Crystal record: Al4Si4TeSe3 (Pm)

This crystal was modelled from AlSiTe (R-3m; itself a constructed crystal) by replacing 75% of the Te by Se in an ordered pattern.

Structure relaxed by r2SCAN+rVV10 in the program VASP. Also run on that structure: the hybrid HSE06 (PySCF). Relaxed separately: rev-vdW-DF2 (VASP).

Computing times, on virtual CPUs of a shared Intel Xeon server
Method | k-points | One run
r2SCAN+rVV10 (VASP) | 7×4×2 | not given
rev-vdW-DF2 (VASP) | 7×4×2 | not given
mTASK (VASP) | 7×4×2 | not given
HSE06 (PySCF) | 4×2×1 | 17 min on 1 CPU
One run is the wall time to compute the 12-atom cell from scratch, at fixed geometry with those k-points, plus any analysis of its bands, orbitals and charges, which differs between methods.

The HSE06 k-mesh misses a band edge, which was reached by a step of 0.41 eV along the r2SCAN+rVV10 bands. Spin-orbit coupling is left out of the properties listed below, though the crystal holds Te.

Property | r2SCAN+rVV10 | HSE06 | rev-vdW-DF2
Band gap (eV) | 1.32 | 1.81 | 1.07
Formation energy (eV/atom) | −0.497 | n/a | −0.440
Volume per atom (Å³) | 24.43 | n/a | 24.58
Bulk modulus (GPa) | 37 | n/a | 36
Harmonic-mean hole mass (m_e) | 0.41 | n/a | 0.34
Shear modulus (GPa) | 23 | n/a | 22

In r2SCAN+rVV10 the gap is indirect; the valence edge is mainly Se p and Si p.

At 0 K, rev-vdW-DF2 finds no imaginary vibration at the zone centre. Its r2SCAN+rVV10 energy of mixing from AlSiTe and AlSiSe in the R-3m structure is +5 meV/atom.

The crystal is monoclinic (Pm). Its primitive cell in extended XYZ format, in Å:
12
Lattice="3.8519 0 0 0 -6.6595 -0.002 0 2.2165 -11.4266" pbc="T T T"
Al 0 -4.489 -2.912
Al 1.926 -1.056 -2.923
Al 0 -0.005 -8.567
Al 1.926 -3.332 -8.55
Si 0 -4.446 -5.342
Si 1.926 -1.109 -5.35
Si 0 -0.003 -6.141
Si 1.926 -3.334 -6.121
Se 1.926 1.113 -9.632
Se 0 -2.232 -9.637
Se 1.926 -5.548 -1.823
Te 0 -2.216 -1.572